Relaxed surfaces of Ti3O5 (Cmcm)

Miller indices refer to the conventional cell with roughly a = 3.8 Å, b = 9.8 Å, c = 10.0 Å. A slab's termination, or an adsorbate's site, needn't be the most stable one. Unless it was free, the lattice is the bulk crystal's, which may come from another functional.

A (023) slab (40 O and 24 Ti atoms, net moment 8.2 μB), relaxed in r2SCAN:
64
Lattice="3.7568 0 0 1.8784 17.8077 0 0 0 25.5874" pbc="T T F"
O 3.757 2.694 7.548
O 1.878 8.367 7.935
O 3.757 5.934 8.06
O 1.878 0.53 8.383
Ti 1.878 6.552 8.367
O 1.878 12.206 8.412
Ti 3.757 1.166 8.595
Ti 1.878 10.042 8.675
Ti 3.757 4.01 8.805
O 3.757 10.469 8.754
Ti 3.757 12.647 8.867
O 3.757 14.625 9.015
O 1.878 4.44 9.076
Ti 3.757 16.493 9.312
O 1.878 17.001 9.48
O 3.757 2.34 9.974
O 1.878 6.864 10.178
O 1.878 9.755 10.607
O 3.757 12.322 10.737
O 3.757 4.676 10.962
Ti 3.757 10.425 10.964
Ti 3.757 14.215 11.028
Ti 1.878 5.13 11.194
O 3.757 16.398 11.324
O 1.878 14.548 11.462
Ti 1.878 16.761 11.705
Ti 1.878 7.914 11.755
Ti 3.757 2.737 11.932
O 3.757 8.421 11.865
O 3.757 0.849 11.985
O 1.878 3.305 12.315
O 1.878 6.259 12.747
O 3.757 10.918 12.841
O 3.757 13.872 13.273
O 1.878 16.328 13.603
O 1.878 8.756 13.723
Ti 1.878 14.44 13.655
Ti 3.757 9.263 13.832
Ti 3.757 0.416 13.882
O 3.757 2.629 14.126
O 1.878 0.779 14.263
Ti 3.757 12.047 14.393
Ti 1.878 2.962 14.559
Ti 1.878 6.752 14.624
O 1.878 12.501 14.625
O 1.878 4.855 14.85
O 3.757 7.422 14.98
O 3.757 10.313 15.41
O 1.878 14.837 15.614
O 3.757 0.176 16.107
Ti 1.878 0.684 16.276
O 3.757 12.737 16.512
O 1.878 2.552 16.572
Ti 1.878 4.53 16.72
O 1.878 6.708 16.834
Ti 1.878 13.167 16.783
Ti 3.757 7.135 16.912
Ti 1.878 16.011 16.992
O 3.757 4.971 17.176
Ti 3.757 10.625 17.221
O 3.757 16.647 17.205
O 1.878 11.243 17.527
O 3.757 8.81 17.653
O 1.878 14.483 18.039

A (110) slab (30 O and 18 Ti atoms, net moment 12 μB), relaxed in r2SCAN:
48
Lattice="5.2568 0 0 0 10.0083 0 0 0 23.9441" pbc="T T F"
O 1.35 5.751 7.463
O 1.35 9.261 7.463
O 2.113 2.502 7.762
Ti 2.253 7.506 7.913
Ti 2.72 0.645 8.06
Ti 2.72 4.36 8.06
O 3.705 6.157 8.154
O 3.705 8.856 8.154
O 4.567 1.173 8.505
O 4.567 3.831 8.505
Ti 0.066 5.595 8.85
Ti 0.066 9.418 8.85
Ti 0.6 2.502 9.098
O 0.844 7.506 9.3
O 1.598 0.689 9.627
O 1.598 4.316 9.627
O 4.954 5.691 10.822
O 4.954 9.321 10.822
O 0.478 2.502 11.152
Ti 0.76 7.506 11.322
Ti 1.345 0.581 11.574
Ti 1.345 4.423 11.574
O 2.102 6.225 11.797
O 2.102 8.787 11.797
O 3.042 1.221 12.147
O 3.042 3.783 12.147
Ti 3.799 5.585 12.37
Ti 3.799 9.427 12.37
Ti 4.384 2.502 12.622
O 4.666 7.506 12.792
O 0.19 0.687 13.122
O 0.19 4.317 13.122
O 3.546 5.693 14.318
O 3.546 9.32 14.318
O 4.3 2.502 14.644
Ti 4.544 7.506 14.846
Ti 5.078 0.59 15.094
Ti 5.078 4.414 15.094
O 0.577 6.178 15.44
O 0.577 8.835 15.44
O 1.439 1.153 15.79
O 1.439 3.851 15.79
Ti 2.424 5.649 15.885
Ti 2.424 9.364 15.885
Ti 2.891 2.502 16.031
O 3.031 7.506 16.182
O 3.794 0.747 16.481
O 3.794 4.257 16.481

A (001) slab (40 O and 24 Ti atoms, net moment 9.9 μB), relaxed in r2SCAN:
64
Lattice="3.7568 0 0 0 9.8194 0 0 0 34.7165" pbc="T T F"
O 1.878 7.368 7.462
Ti 0 7.79 7.814
O 0 9.492 8.527
O 1.878 4.504 8.691
Ti 1.878 6.24 9.199
O 1.878 1.794 9.294
O 0 6.617 9.441
Ti 0 1.308 9.489
Ti 1.878 3.618 10.309
Ti 0 8.54 10.363
O 1.878 8.051 10.507
O 0 3.124 10.597
O 1.878 5.383 11.049
O 0 0.499 11.168
Ti 1.878 6.811 12.309
Ti 0 1.977 12.423
O 1.878 2.644 12.385
O 0 7.525 12.35
O 1.878 5.396 13.617
O 0 0.499 13.664
O 0 3.102 14.229
O 1.878 7.999 14.155
Ti 0 8.517 14.243
Ti 1.878 3.622 14.279
Ti 1.878 6.165 15.421
Ti 0 1.248 15.467
O 0 6.684 15.519
O 1.878 1.767 15.552
O 1.878 4.382 16.09
O 0 9.274 16.069
O 1.878 7.137 17.342
O 0 2.227 17.375
Ti 1.878 2.934 17.364
Ti 0 7.844 17.353
O 1.878 4.364 18.647
O 0 9.292 18.627
O 1.878 1.774 19.198
Ti 1.878 6.158 19.249
O 0 6.677 19.164
Ti 0 1.255 19.296
Ti 0 8.532 20.437
Ti 1.878 3.607 20.473
O 1.878 8.012 20.488
O 0 3.089 20.562
O 0 0.486 21.1
O 1.878 5.409 21.053
Ti 1.878 6.886 22.293
O 0 7.553 22.332
Ti 0 1.902 22.408
O 1.878 2.616 22.366
O 1.878 5.409 23.549
O 0 0.473 23.667
O 1.878 8.033 24.12
O 0 3.141 24.21
Ti 1.878 3.631 24.353
Ti 0 8.528 24.408
Ti 1.878 6.217 25.228
O 1.878 1.707 25.276
O 0 6.703 25.423
Ti 0 1.33 25.518
O 0 9.414 26.025
O 1.878 4.582 26.19
Ti 1.878 2.88 26.902
O 0 2.458 27.255

A (011) slab (30 O and 18 Ti atoms, net moment 6.6 μB), relaxed in r2SCAN with the first 18 atoms held:
48
Lattice="3.7568 0 0 0 14.021 0 0 0 25.1285" pbc="T T F"
Ti 0 9.704 10.769
O 1.878 3.687 10.855
O 0 1.432 11.276
Ti 1.878 1.868 11.579
O 0 11.419 11.59
Ti 0 13.34 11.728
O 1.878 6.528 11.931
O 1.878 13.836 12.233
Ti 0 7.024 12.436
Ti 1.878 4.475 12.584
O 0 8.945 12.574
O 0 4.911 12.888
O 1.878 2.656 13.309
Ti 0 10.66 13.394
O 1.878 10.955 13.837
O 0 12.847 13.832
Ti 1.878 13.143 14.274
O 0 7.125 14.359
O 0 0.197 7.474
O 1.878 11.913 7.819
O 1.878 8.294 8.145
Ti 0 12.503 8.133
O 0 3.182 8.557
Ti 1.878 9.994 8.65
O 0 10.473 8.807
Ti 0 1.19 8.998
Ti 1.878 3.692 8.969
O 1.878 5.551 8.98
O 1.878 1.526 9.39
Ti 1.878 7.174 9.697
O 0 13.299 9.766
O 0 7.497 10.272
O 1.878 9.371 10.533
O 1.878 4.89 14.766
O 1.878 0.844 14.986
Ti 0 5.291 15.163
Ti 1.878 2.717 15.305
O 0 10.076 15.498
O 0 3.391 15.837
Ti 1.878 10.579 15.763
Ti 0 8.011 15.977
O 1.878 12.389 16.218
O 1.878 8.581 16.329
O 0 6.288 16.679
Ti 1.878 0.267 16.819
O 0 0.316 17.47
Ti 0 2.27 17.452
O 1.878 2.334 17.607

A (012) slab (50 O and 30 Ti atoms, net moment 13.2 μB), relaxed in r2SCAN with the first 31 atoms held:
80
Lattice="3.7568 0 0 0 22.042 0 0 0 26.3625" pbc="T T F"
Ti 0 18.893 11.059
O 1.878 19.404 11.208
O 0 9.56 11.809
O 0 5.46 11.857
Ti 1.878 13.733 11.887
O 1.878 21.97 11.899
O 1.878 2.965 12.016
Ti 0 7.347 12.09
Ti 1.878 9.981 12.134
O 0 14.363 12.208
Ti 0 3.595 12.337
O 0 17.4 12.325
O 1.878 7.768 12.415
O 1.878 11.867 12.367
O 0 19.966 13.015
Ti 1.878 20.477 13.164
Ti 1.878 1.226 13.289
O 0 1.736 13.438
O 1.878 13.935 14.038
O 0 4.303 14.128
O 1.878 9.835 14.086
Ti 0 18.107 14.116
O 0 7.339 14.245
Ti 1.878 11.721 14.319
Ti 0 14.355 14.363
O 1.878 18.738 14.437
Ti 1.878 7.97 14.566
O 0 12.142 14.644
O 0 16.242 14.596
O 1.878 21.774 14.554
O 1.878 2.299 15.245
O 0 18.771 7.206
O 0 0.502 7.256
O 1.878 13.163 7.588
Ti 1.878 0.993 7.711
O 1.878 2.888 7.658
O 1.878 16.384 7.69
O 0 5.299 7.777
Ti 0 20.496 7.797
Ti 1.878 4.743 7.876
Ti 0 17.034 7.903
O 1.878 20.925 7.935
O 0 11.051 8.592
Ti 1.878 14.604 8.698
Ti 1.878 11.739 8.773
O 0 15.067 8.924
O 1.878 1.026 9.58
Ti 1.878 2.975 9.749
O 0 17.638 9.659
Ti 0 5.58 9.848
Ti 0 9.4 9.808
O 0 20.547 9.759
O 1.878 5.178 9.855
O 0 7.499 9.957
O 1.878 10.029 10.028
O 1.878 13.043 10.047
O 0 3.346 10.122
Ti 1.878 21.211 10.137
O 1.878 15.549 10.742
Ti 0 16.075 10.923
Ti 0 2.721 15.424
Ti 0 5.597 15.617
O 1.878 6.196 15.672
Ti 1.878 0.297 16.322
O 0 18.412 16.323
O 1.878 8.781 16.372
Ti 1.878 18.841 16.408
O 0 0.95 16.488
O 1.878 11.84 16.467
O 0 14.28 16.52
Ti 0 16.282 16.526
O 0 4.047 16.626
Ti 0 12.42 16.606
O 1.878 16.767 16.943
O 1.878 20.589 16.959
O 0 6.736 17.429
Ti 1.878 7.304 17.552
Ti 1.878 10.112 17.717
O 0 10.811 17.876
O 1.878 8.625 18.808

A (001) slab (20 O and 12 Ti atoms, net moment 5.1 μB), relaxed in r2SCAN with the first 16 atoms held:
32
Lattice="3.7568 0 0 1.8784 4.9097 0 0 0 33.4417" pbc="T T F"
O 1.878 4.395 12.354
O 1.878 1.794 12.904
Ti 3.757 1.271 13.003
Ti 1.878 3.638 14.16
O 3.757 3.116 14.259
O 3.757 0.515 14.809
Ti 3.757 1.959 16.083
O 1.878 2.667 16.083
O 3.757 0.515 17.358
O 3.757 3.116 17.908
Ti 1.878 3.638 18.007
Ti 3.757 1.271 19.164
O 1.878 1.794 19.263
O 1.878 4.395 19.813
O 3.757 2.243 21.088
Ti 1.878 2.951 21.088
O 3.757 0.292 7.456
O 3.757 3.018 7.917
Ti 1.878 3.519 8.134
Ti 3.757 1.291 8.986
O 1.878 1.759 9.351
O 1.878 4.363 9.786
O 3.757 2.27 11.097
Ti 1.878 2.922 11.109
O 1.878 4.373 22.305
O 1.878 1.708 22.933
Ti 3.757 1.23 23.052
O 3.757 3.221 23.942
Ti 1.878 3.561 24.129
O 3.757 0.335 24.938
Ti 3.757 2.059 25.592
O 1.878 2.454 25.934

A (011) slab (30 O and 18 Ti atoms, net moment 2.1 μB), relaxed in r2SCAN:
48
Lattice="3.7568 0 0 0 14.021 0 0 0 25.2189" pbc="T T F"
O 0 13.543 7.218
Ti 1.878 13.695 7.689
O 0 7.265 8.01
O 1.878 1.415 8.435
O 1.878 5.015 8.475
Ti 0 5.584 8.767
Ti 1.878 3.1 9.187
O 0 10.308 9.171
O 0 3.529 9.329
O 1.878 12.631 9.293
Ti 0 8.287 9.509
Ti 1.878 10.754 9.621
O 1.878 8.64 9.854
Ti 1.878 0.4 10.206
O 0 6.467 10.344
O 0 0.597 10.715
O 1.878 2.409 11.095
Ti 0 2.803 11.363
O 1.878 10.995 11.408
O 0 8.631 11.749
O 0 4.594 12.02
Ti 1.878 9.048 12.006
Ti 0 6.445 12.357
O 1.878 13.661 12.476
O 1.878 6.969 12.743
Ti 0 0.165 12.862
O 0 2.016 13.199
Ti 1.878 11.583 13.213
O 0 12 13.47
O 1.878 9.636 13.811
Ti 0 3.807 13.856
O 1.878 4.201 14.124
O 0 6.013 14.504
O 0 0.142 14.875
Ti 1.878 6.21 15.013
O 1.878 11.991 15.365
Ti 1.878 9.877 15.598
Ti 0 12.344 15.71
O 0 3.081 15.89
O 1.878 8 15.926
Ti 1.878 3.51 16.032
O 0 10.323 16.048
Ti 0 1.026 16.452
O 1.878 1.595 16.744
O 1.878 5.195 16.784
O 0 13.366 17.209
Ti 1.878 6.935 17.53
O 0 7.088 18.001

A (010) slab (30 O and 18 Ti atoms, net moment 6.9 μB), relaxed in r2SCAN:
48
Lattice="3.7568 0 0 0 10.0083 0 0 0 28.3987" pbc="T T F"
O 0 6.059 7.422
O 0 8.953 7.422
Ti 0 0.405 8.522
Ti 0 4.599 8.522
Ti 0 7.506 8.521
O 1.878 0.719 8.628
O 1.878 4.285 8.628
O 0 2.502 8.994
O 1.878 7.506 9.217
Ti 1.878 2.502 9.78
O 0 5.877 10.048
O 0 9.135 10.048
Ti 1.878 5.58 10.436
Ti 1.878 9.433 10.436
O 1.878 1.208 11.237
O 1.878 3.796 11.237
O 1.878 6.233 12.261
O 1.878 8.779 12.261
Ti 1.878 0.56 13.024
Ti 1.878 4.444 13.024
O 0 0.676 13.543
O 0 4.328 13.543
Ti 1.878 7.506 13.686
O 1.878 2.502 14.015
O 0 7.506 14.384
Ti 0 2.502 14.713
O 1.878 5.68 14.856
O 1.878 9.332 14.856
Ti 0 5.564 15.375
Ti 0 9.449 15.375
O 0 1.229 16.138
O 0 3.775 16.138
O 0 6.212 17.161
O 0 8.801 17.161
Ti 0 0.576 17.963
Ti 0 4.429 17.963
O 1.878 0.873 18.351
O 1.878 4.131 18.351
Ti 0 7.506 18.619
O 0 2.502 19.182
O 1.878 7.506 19.404
O 0 5.723 19.771
O 0 9.289 19.771
Ti 1.878 2.502 19.878
Ti 1.878 5.409 19.877
Ti 1.878 9.603 19.877
O 1.878 1.055 20.976
O 1.878 3.949 20.976

A (021) slab (30 O and 18 Ti atoms, net moment 4 μB), relaxed in r2SCAN:
48
Lattice="3.7568 0 0 1.8784 11.1477 0 0 0 28.0796" pbc="T T F"
O 1.878 8.201 7.559
O 3.757 0.624 8.155
Ti 1.878 9.795 8.444
Ti 1.878 1.058 8.744
O 1.878 2.923 8.725
O 3.757 10.087 8.819
Ti 1.878 7.055 9.034
O 3.757 6.633 9.252
O 1.878 8.762 10.119
Ti 1.878 3.312 10.487
O 1.878 1.297 10.572
O 1.878 5.377 10.643
Ti 3.757 8.464 10.578
O 3.757 3.586 10.995
Ti 3.757 5.784 11.186
O 3.757 10.077 11.76
O 3.757 7.366 12.171
Ti 1.878 0.677 12.429
O 1.878 2.812 12.703
O 3.757 1.039 13.018
Ti 3.757 3.149 13.143
O 3.757 5.094 13.104
Ti 3.757 8.881 13.262
O 1.878 9.006 13.763
O 3.757 10.791 14.317
Ti 1.878 10.917 14.817
Ti 3.757 5.501 14.936
O 3.757 3.556 14.976
O 3.757 7.611 15.062
O 1.878 5.837 15.377
Ti 1.878 7.973 15.651
O 3.757 1.283 15.909
O 1.878 9.72 16.32
Ti 3.757 2.866 16.894
O 3.757 5.063 17.084
O 1.878 3.273 17.437
Ti 3.757 0.185 17.501
O 1.878 7.353 17.508
Ti 1.878 5.337 17.593
O 3.757 11.035 17.961
O 3.757 2.017 18.827
Ti 1.878 1.595 19.046
Ti 1.878 7.591 19.336
O 1.878 9.71 19.261
O 1.878 5.726 19.355
Ti 3.757 10.002 19.635
O 3.757 8.026 19.924
O 1.878 0.449 20.52
